Relaxed surfaces of HfScTi2N4 (P63mc)

Miller indices refer to the conventional cell with roughly a = 3.1 Å, c = 20.4 Å. A slab's termination, or an adsorbate's site, needn't be the most stable one. Unless it was free, the lattice is the bulk crystal's, which may come from another functional.

A (10-10) slab (8 Hf, 32 N, 8 Sc and 16 Ti atoms), relaxed in RPBE with the first 48 atoms held:
64
Lattice="3.11 0 0 0 20.5455 0 0 0 30.2624" pbc="T T F"
Ti 0 5.265 11.091
N 0 8.877 11.091
N 0 11.665 11.091
Ti 0 15.538 11.091
N 1.555 4.064 11.989
Ti 1.555 7.693 11.989
Sc 1.555 12.984 11.989
N 1.555 16.752 11.989
Sc 0 2.711 12.887
N 0 6.48 12.887
Hf 0 10.28 12.887
N 0 14.337 12.887
Ti 0 17.965 12.887
N 1.555 1.393 13.785
Ti 1.555 5.265 13.785
N 1.555 8.877 13.785
N 1.555 11.665 13.785
Ti 1.555 15.538 13.785
N 1.555 19.149 13.785
Hf 0 0.007 14.682
N 0 4.064 14.682
Ti 0 7.693 14.682
Sc 0 12.984 14.682
N 0 16.752 14.682
Sc 1.555 2.711 15.58
N 1.555 6.48 15.58
Hf 1.555 10.28 15.58
N 1.555 14.337 15.58
Ti 1.555 17.965 15.58
N 0 1.393 16.478
Ti 0 5.265 16.478
N 0 8.877 16.478
N 0 11.665 16.478
Ti 0 15.538 16.478
N 0 19.149 16.478
Hf 1.555 0.007 17.376
N 1.555 4.064 17.376
Ti 1.555 7.693 17.376
Sc 1.555 12.984 17.376
N 1.555 16.752 17.376
Sc 0 2.711 18.273
N 0 6.48 18.273
N 0 14.337 18.273
Ti 0 17.965 18.273
N 1.555 1.393 19.171
Ti 1.555 5.265 19.171
Ti 1.555 15.538 19.171
N 1.555 19.149 19.171
Hf 0 10.221 7.672
N 1.555 11.671 8.282
N 1.555 8.803 8.353
Sc 0 12.978 9.288
Ti 0 7.719 9.452
N 1.555 6.397 10.149
N 1.555 14.387 10.144
Hf 1.555 10.286 10.191
Hf 0 0.013 20.072
N 0 4.114 20.118
N 0 16.669 20.114
Ti 1.555 17.992 20.81
Sc 1.555 2.705 20.975
N 0 19.075 21.909
N 0 1.399 21.98
Hf 1.555 20.494 22.59

A (10-10) slab (8 Hf, 32 N, 8 Sc and 16 Ti atoms), relaxed in RPBE with the first 32 atoms held:
64
Lattice="3.11 0 0 0 20.5455 0 0 0 30.2624" pbc="T T F"
Hf 0 10.221 6.422
N 1.555 11.671 7.032
N 1.555 8.803 7.103
Sc 0 12.978 8.038
Ti 0 7.719 8.202
N 1.555 6.397 8.899
Hf 1.555 10.286 8.941
N 1.555 14.387 8.894
Ti 0 5.265 9.841
N 0 8.877 9.841
N 0 11.665 9.841
Ti 0 15.538 9.841
N 1.555 4.064 10.739
Ti 1.555 7.693 10.739
Sc 1.555 12.984 10.739
N 1.555 16.752 10.739
Sc 0 2.711 11.637
N 0 6.48 11.637
Hf 0 10.28 11.637
N 0 14.337 11.637
Ti 0 17.965 11.637
N 1.555 1.393 12.535
Ti 1.555 5.265 12.535
N 1.555 8.877 12.535
N 1.555 11.665 12.535
Ti 1.555 15.538 12.535
N 1.555 19.149 12.535
Hf 0 0.007 13.432
N 0 4.064 13.432
Ti 0 7.693 13.432
Sc 0 12.984 13.432
N 0 16.752 13.432
Sc 1.555 2.72 14.325
N 1.555 6.464 14.309
Ti 1.555 17.93 14.307
N 1.555 14.313 14.36
Hf 1.555 10.308 14.505
N 0 1.398 15.224
Ti 0 5.249 15.177
N 0 8.85 15.247
Ti 0 15.564 15.167
N 0 19.184 15.178
N 0 11.724 15.303
Ti 1.555 7.544 15.98
Hf 1.555 0.035 16.133
N 1.555 4.051 16.123
Sc 1.555 13.082 16.137
N 1.555 16.775 16.097
Ti 0 18.018 16.924
Sc 0 2.698 17.019
N 0 6.484 17
N 0 14.389 17.048
Ti 1.555 5.203 17.74
Ti 1.555 15.685 17.748
N 1.555 19.181 17.883
N 1.555 1.457 17.961
Hf 0 0.053 18.813
N 0 4.098 18.789
N 0 16.77 18.758
Ti 1.555 18.05 19.509
Sc 1.555 2.758 19.714
N 0 19.102 20.629
N 0 1.428 20.727
Hf 1.555 20.523 21.322

A (10-10) slab with H added as an adsorbate (1 H, 16 Hf, 64 N, 16 Sc and 32 Ti atoms), relaxed in RPBE with the first 64 atoms held:
129
Lattice="6.2201 0 0 0 20.5455 0 0 0 30.2624" pbc="T T F"
Hf 0 10.221 6.422
Hf 3.11 10.221 6.422
N 1.555 11.671 7.032
N 4.665 11.671 7.032
N 1.555 8.803 7.103
N 4.665 8.803 7.103
Sc 0 12.978 8.038
Sc 3.11 12.978 8.038
Ti 0 7.719 8.202
Ti 3.11 7.719 8.202
N 1.555 6.397 8.899
N 4.665 6.397 8.899
Hf 1.555 10.286 8.941
Hf 4.665 10.286 8.941
N 1.555 14.387 8.894
N 4.665 14.387 8.894
Ti 0 5.265 9.841
Ti 3.11 5.265 9.841
N 0 8.877 9.841
N 3.11 8.877 9.841
N 0 11.665 9.841
N 3.11 11.665 9.841
Ti 0 15.538 9.841
Ti 3.11 15.538 9.841
N 1.555 4.064 10.739
N 4.665 4.064 10.739
Ti 1.555 7.693 10.739
Ti 4.665 7.693 10.739
Sc 1.555 12.984 10.739
Sc 4.665 12.984 10.739
N 1.555 16.752 10.739
N 4.665 16.752 10.739
Sc 0 2.711 11.637
Sc 3.11 2.711 11.637
N 0 6.48 11.637
N 3.11 6.48 11.637
Hf 0 10.28 11.637
Hf 3.11 10.28 11.637
N 0 14.337 11.637
N 3.11 14.337 11.637
Ti 0 17.965 11.637
Ti 3.11 17.965 11.637
N 1.555 1.393 12.535
N 4.665 1.393 12.535
Ti 1.555 5.265 12.535
Ti 4.665 5.265 12.535
N 1.555 8.877 12.535
N 4.665 8.877 12.535
N 1.555 11.665 12.535
N 4.665 11.665 12.535
Ti 1.555 15.538 12.535
Ti 4.665 15.538 12.535
N 1.555 19.149 12.535
N 4.665 19.149 12.535
Hf 0 0.007 13.432
Hf 3.11 0.007 13.432
N 0 4.064 13.432
N 3.11 4.064 13.432
Ti 0 7.693 13.432
Ti 3.11 7.693 13.432
Sc 0 12.984 13.432
Sc 3.11 12.984 13.432
N 0 16.752 13.432
N 3.11 16.752 13.432
Sc 1.555 2.721 14.324
Sc 4.665 2.721 14.324
N 1.555 6.464 14.31
N 4.665 6.464 14.31
Ti 1.556 17.929 14.307
Ti 4.664 17.929 14.307
N 1.554 14.312 14.36
N 4.666 14.312 14.36
Hf 1.555 10.309 14.505
Hf 4.665 10.309 14.505
N 0 1.397 15.224
N 3.11 1.398 15.223
Ti 0 5.249 15.177
Ti 3.11 5.249 15.176
N 0 8.851 15.247
N 3.11 8.851 15.246
Ti 0 15.563 15.167
Ti 3.11 15.564 15.166
N 0 19.185 15.178
N 3.11 19.186 15.176
N 0 11.723 15.303
N 3.11 11.723 15.302
Ti 1.555 7.545 15.98
Ti 4.665 7.545 15.98
Hf 1.555 0.034 16.131
Hf 4.665 0.034 16.131
N 1.554 4.051 16.122
N 4.666 4.051 16.122
Sc 1.555 13.082 16.138
Sc 4.665 13.082 16.138
N 1.555 16.776 16.096
N 4.665 16.776 16.096
Ti 0 18.026 16.928
Ti 3.11 18.017 16.923
Sc 0 2.693 17.02
Sc 3.11 2.696 17.02
N 0 6.481 17.001
N 3.11 6.481 17
N 0 14.394 17.05
N 3.11 14.389 17.053
Ti 1.556 5.203 17.738
Ti 4.664 5.203 17.738
Ti 1.559 15.68 17.741
Ti 4.661 15.68 17.741
N 1.562 19.187 17.88
N 4.658 19.187 17.88
N 1.565 1.452 17.959
N 4.655 1.452 17.959
N 0 16.782 18.747
Hf 0 0.059 18.823
Hf 3.11 0.052 18.818
N 0 4.093 18.786
N 3.11 4.095 18.783
N 3.11 16.777 18.764
Ti 1.552 18.07 19.51
Ti 4.668 18.071 19.51
Sc 1.552 2.739 19.71
Sc 4.668 2.739 19.71
N 0 19.086 20.558
N 0 1.438 20.658
N 3.11 1.397 20.742
N 3.11 19.116 20.662
Hf 1.517 20.518 21.382
Hf 4.704 20.518 21.381
H 0 20.453 22.823

A (10-10) slab with H added as an adsorbate (1 H, 16 Hf, 64 N, 16 Sc and 32 Ti atoms), relaxed in RPBE with the first 64 atoms held:
129
Lattice="6.2201 0 0 0 20.5455 0 0 0 30.2624" pbc="T T F"
Hf 0 10.221 6.422
Hf 3.11 10.221 6.422
N 1.555 11.671 7.032
N 4.665 11.671 7.032
N 1.555 8.803 7.103
N 4.665 8.803 7.103
Sc 0 12.978 8.038
Sc 3.11 12.978 8.038
Ti 0 7.719 8.202
Ti 3.11 7.719 8.202
N 1.555 6.397 8.899
N 4.665 6.397 8.899
Hf 1.555 10.286 8.941
Hf 4.665 10.286 8.941
N 1.555 14.387 8.894
N 4.665 14.387 8.894
Ti 0 5.265 9.841
Ti 3.11 5.265 9.841
N 0 8.877 9.841
N 3.11 8.877 9.841
N 0 11.665 9.841
N 3.11 11.665 9.841
Ti 0 15.538 9.841
Ti 3.11 15.538 9.841
N 1.555 4.064 10.739
N 4.665 4.064 10.739
Ti 1.555 7.693 10.739
Ti 4.665 7.693 10.739
Sc 1.555 12.984 10.739
Sc 4.665 12.984 10.739
N 1.555 16.752 10.739
N 4.665 16.752 10.739
Sc 0 2.711 11.637
Sc 3.11 2.711 11.637
N 0 6.48 11.637
N 3.11 6.48 11.637
Hf 0 10.28 11.637
Hf 3.11 10.28 11.637
N 0 14.337 11.637
N 3.11 14.337 11.637
Ti 0 17.965 11.637
Ti 3.11 17.965 11.637
N 1.555 1.393 12.535
N 4.665 1.393 12.535
Ti 1.555 5.265 12.535
Ti 4.665 5.265 12.535
N 1.555 8.877 12.535
N 4.665 8.877 12.535
N 1.555 11.665 12.535
N 4.665 11.665 12.535
Ti 1.555 15.538 12.535
Ti 4.665 15.538 12.535
N 1.555 19.149 12.535
N 4.665 19.149 12.535
Hf 0 0.007 13.432
Hf 3.11 0.007 13.432
N 0 4.064 13.432
N 3.11 4.064 13.432
Ti 0 7.693 13.432
Ti 3.11 7.693 13.432
Sc 0 12.984 13.432
Sc 3.11 12.984 13.432
N 0 16.752 13.432
N 3.11 16.752 13.432
Sc 1.555 2.721 14.323
Sc 4.665 2.721 14.323
N 1.555 6.464 14.311
N 4.665 6.464 14.311
Ti 1.555 17.929 14.311
Ti 4.665 17.928 14.305
N 1.555 14.311 14.36
N 4.665 14.314 14.359
Hf 1.555 10.308 14.505
Hf 4.665 10.308 14.505
N 0.001 1.397 15.221
N 3.109 1.397 15.221
Ti 0 5.249 15.177
Ti 3.11 5.249 15.177
N 0 8.85 15.247
N 3.11 8.85 15.247
Ti 0.002 15.561 15.167
Ti 3.108 15.561 15.167
N 0.002 19.184 15.177
N 3.108 19.184 15.177
N 0 11.723 15.303
N 3.11 11.723 15.303
Ti 1.555 7.545 15.981
Ti 4.665 7.545 15.981
Hf 1.555 0.034 16.136
Hf 4.665 0.034 16.12
N 1.555 4.051 16.121
N 4.665 4.051 16.121
Sc 1.555 13.081 16.137
Sc 4.665 13.081 16.138
N 1.555 16.777 16.094
N 4.665 16.778 16.096
Ti 0.007 18.021 16.933
Ti 3.103 18.021 16.933
Sc 0.001 2.695 17.019
Sc 3.109 2.695 17.019
N 0 6.481 17.002
N 3.11 6.481 17.002
N 3.112 14.395 17.05
N 6.219 14.395 17.05
Ti 1.555 5.203 17.739
Ti 4.665 5.202 17.739
Ti 1.555 15.683 17.743
Ti 4.665 15.681 17.743
N 1.555 19.191 17.886
N 4.665 19.188 17.873
N 1.555 1.453 17.97
N 4.665 1.454 17.951
Hf 3.128 0.053 18.804
Hf 6.203 0.053 18.804
N 3.112 4.091 18.791
N 6.218 4.091 18.791
N 3.112 16.778 18.762
N 6.218 16.778 18.762
Ti 1.555 18.065 19.514
Ti 4.665 18.05 19.502
Sc 1.555 2.746 19.709
Sc 4.665 2.758 19.703
N 0.005 19.121 20.625
N 3.105 19.121 20.625
N 0 1.407 20.718
N 3.11 1.407 20.718
Hf 4.665 20.517 21.315
Hf 1.555 20.52 21.402
H 1.555 20.422 23.311
